Relaxed surfaces of Ti5GaSb2 (I4/mcm)

Miller indices refer to the conventional cell with roughly a = 10.4 Å, c = 5.1 Å. A slab's termination, or an adsorbate's site, needn't be the most stable one. Unless it was free, the lattice is the bulk crystal's, which may come from another functional.

A (101) slab (4 Ga, 8 Sb and 20 Ti atoms), relaxed in RPBE:
32
Lattice="7.9113 0 0 0.8721 7.8631 0 0 0 23.4062" pbc="T T F"
Ti 3.781 0.192 7.721
Sb 8.389 5.229 7.746
Ga 1.316 1.12 8.083
Ti 5.609 5.392 8.124
Sb 5.325 2.464 8.304
Ti 2.704 3.561 8.303
Ti 7.552 7.826 8.51
Ti 2.798 6.395 9.042
Ti 7.835 2.933 9.576
Ti 2.965 1.617 10.3
Sb 5.223 7 10.3
Ti 4.771 4.291 10.422
Ga 0.502 0.382 10.54
Ti 7.781 5.925 10.62
Sb 2.046 4.172 11.082
Ti 5.898 1.271 11.194
Ti 2.885 6.592 12.212
Sb 6.737 3.691 12.324
Ti 1.003 1.938 12.786
Ga 8.282 7.481 12.867
Ti 4.013 3.572 12.984
Sb 3.56 0.863 13.107
Ti 5.819 6.246 13.106
Ti 0.949 4.93 13.831
Ti 5.985 1.468 14.365
Ti 1.231 0.037 14.896
Ti 6.08 4.302 15.103
Sb 3.458 5.399 15.103
Ti 3.174 2.471 15.283
Ga 7.468 6.743 15.323
Sb 0.395 2.634 15.66
Ti 5.003 7.671 15.685

A (101) slab with O added as an adsorbate (4 Ga, 1 O, 8 Sb and 20 Ti atoms), relaxed in RPBE with the first 18 atoms held:
33
Lattice="7.9113 0 0 0.8721 7.8631 0 0 0 23.4062" pbc="T T F"
Ti 3.781 0.192 6.471
Sb 8.389 5.229 6.496
Ga 1.316 1.12 6.833
Ti 5.609 5.392 6.874
Sb 5.325 2.464 7.054
Ti 2.704 3.561 7.053
Ti 7.552 7.826 7.26
Ti 2.798 6.395 7.792
Ti 7.835 2.933 8.326
Sb 5.223 7 9.05
Ti 2.965 1.617 9.05
Ti 4.771 4.291 9.172
Ga 0.502 0.382 9.29
Ti 7.781 5.925 9.37
Sb 2.046 4.172 9.832
Ti 5.898 1.271 9.944
Ti 2.885 6.592 10.962
Sb 6.737 3.691 11.074
Ti 0.998 1.947 11.525
Ga 8.265 7.493 11.614
Ti 4.023 3.572 11.733
Ti 5.816 6.258 11.836
Sb 3.543 0.869 11.861
Ti 0.975 4.912 12.563
Ti 5.98 1.481 13.198
Ti 1.218 0.023 13.624
Ti 6.12 4.364 13.827
Sb 3.453 5.397 13.864
Ti 3.167 2.518 14.08
Ga 7.495 6.695 14.055
Sb 0.407 2.64 14.403
Ti 5.048 7.604 14.486
O 4.618 1.53 14.868

A (101) slab with O added as an adsorbate (4 Ga, 1 O, 8 Sb and 20 Ti atoms), relaxed in RPBE with the first 18 atoms held:
33
Lattice="7.9113 0 0 0.8721 7.8631 0 0 0 23.4062" pbc="T T F"
Ti 3.781 0.192 6.471
Sb 8.389 5.229 6.496
Ga 1.316 1.12 6.833
Ti 5.609 5.392 6.874
Sb 5.325 2.464 7.054
Ti 2.704 3.561 7.053
Ti 7.552 7.826 7.26
Ti 2.798 6.395 7.792
Ti 7.835 2.933 8.326
Sb 5.223 7 9.05
Ti 2.965 1.617 9.05
Ti 4.771 4.291 9.172
Ga 0.502 0.382 9.29
Ti 7.781 5.925 9.37
Sb 2.046 4.172 9.832
Ti 5.898 1.271 9.944
Ti 2.885 6.592 10.962
Sb 6.737 3.691 11.074
Ti 0.984 1.932 11.538
Ga 8.279 7.427 11.608
Ti 3.992 3.664 11.728
Sb 3.559 0.893 11.855
Ti 5.776 6.23 11.913
Ti 1.002 4.898 12.572
Ti 6.068 1.402 13.059
Ti 1.219 0.072 13.64
Sb 3.499 5.52 13.894
Ti 3.098 2.618 13.992
Ti 5.747 3.867 14.03
Ga 7.447 6.655 14.057
Sb 0.382 2.666 14.407
Ti 4.255 0.057 14.541
O 4.841 1.98 14.722

A (100) slab (4 Ga, 8 Sb and 20 Ti atoms), relaxed in RPBE:
32
Lattice="5.2534 0 0 0 10.5536 0 0 0 24.5547" pbc="T T F"
Ti 0 0.656 7.727
Ti 2.627 9.898 7.727
Sb 0 3.411 7.789
Sb 2.627 7.142 7.789
Ti 2.627 2.139 8.738
Ti 0 8.414 8.738
Ti 1.313 5.277 9.523
Ti 3.94 5.277 9.523
Ga 1.313 0 9.916
Ga 3.94 0 9.916
Ti 0 2.302 10.474
Ti 2.627 8.251 10.474
Sb 2.627 3.514 11.246
Sb 0 7.04 11.246
Ti 2.627 0.813 12.145
Ti 0 9.74 12.145
Ti 0 4.463 12.409
Ti 2.627 6.09 12.409
Sb 0 1.763 13.309
Sb 2.627 8.791 13.309
Ti 2.627 2.974 14.081
Ti 0 7.579 14.081
Ga 1.313 5.277 14.639
Ga 3.94 5.277 14.639
Ti 1.313 0 15.032
Ti 3.94 0 15.032
Ti 0 3.138 15.817
Ti 2.627 7.416 15.817
Sb 2.627 1.865 16.766
Ti 2.627 4.621 16.827
Ti 0 5.932 16.827
Sb 0 8.688 16.766

A (100) slab with O added as an adsorbate (4 Ga, 1 O, 8 Sb and 20 Ti atoms), relaxed in RPBE with the first 20 atoms held:
33
Lattice="5.2534 0 0 0 10.5536 0 0 0 24.5547" pbc="T T F"
Ti 0 0.656 6.477
Sb 0 3.411 6.539
Sb 2.627 7.142 6.539
Ti 2.627 9.898 6.477
Ti 2.627 2.139 7.488
Ti 0 8.414 7.488
Ti 1.313 5.277 8.273
Ti 3.94 5.277 8.273
Ga 1.313 0 8.666
Ga 3.94 0 8.666
Ti 0 2.302 9.224
Ti 2.627 8.251 9.224
Sb 2.627 3.514 9.996
Sb 0 7.04 9.996
Ti 2.627 0.813 10.895
Ti 0 9.74 10.895
Ti 0 4.463 11.159
Ti 2.627 6.09 11.159
Sb 0 1.763 12.059
Sb 2.627 8.791 12.059
Ti 2.655 2.968 12.822
Ti 0.022 7.59 12.872
Ga 1.308 5.236 13.356
Ga 3.932 5.3 13.414
Ti 3.892 0.058 13.735
Ti 1.268 10.505 13.79
Ti 5.233 3.129 14.549
Ti 2.528 7.408 14.625
Sb 2.552 1.862 15.505
Sb 5.001 8.802 15.523
Ti 2.663 4.61 15.606
Ti 0.088 6.065 15.563
O 1.856 6.171 16.275

A (100) slab with O added as an adsorbate (4 Ga, 1 O, 8 Sb and 20 Ti atoms), relaxed in RPBE with the first 20 atoms held:
33
Lattice="5.2534 0 0 0 10.5536 0 0 0 24.5547" pbc="T T F"
Ti 0 0.656 6.477
Sb 0 3.411 6.539
Sb 2.627 7.142 6.539
Ti 2.627 9.898 6.477
Ti 2.627 2.139 7.488
Ti 0 8.414 7.488
Ti 1.313 5.277 8.273
Ti 3.94 5.277 8.273
Ga 1.313 0 8.666
Ga 3.94 0 8.666
Ti 0 2.302 9.224
Ti 2.627 8.251 9.224
Sb 2.627 3.514 9.996
Sb 0 7.04 9.996
Ti 2.627 0.813 10.895
Ti 0 9.74 10.895
Ti 0 4.463 11.159
Ti 2.627 6.09 11.159
Sb 0 1.763 12.059
Sb 2.627 8.791 12.059
Ti 2.638 2.984 12.811
Ti 5.242 7.57 12.811
Ga 1.313 5.277 13.439
Ga 3.94 5.277 13.47
Ti 3.94 0 13.739
Ti 1.313 0 13.774
Ti 0.007 3.061 14.539
Ti 2.619 7.493 14.539
Sb 2.668 1.848 15.476
Sb 5.212 8.706 15.476
Ti 2.58 4.596 15.708
Ti 0.047 5.957 15.708
O 1.313 5.277 16.858
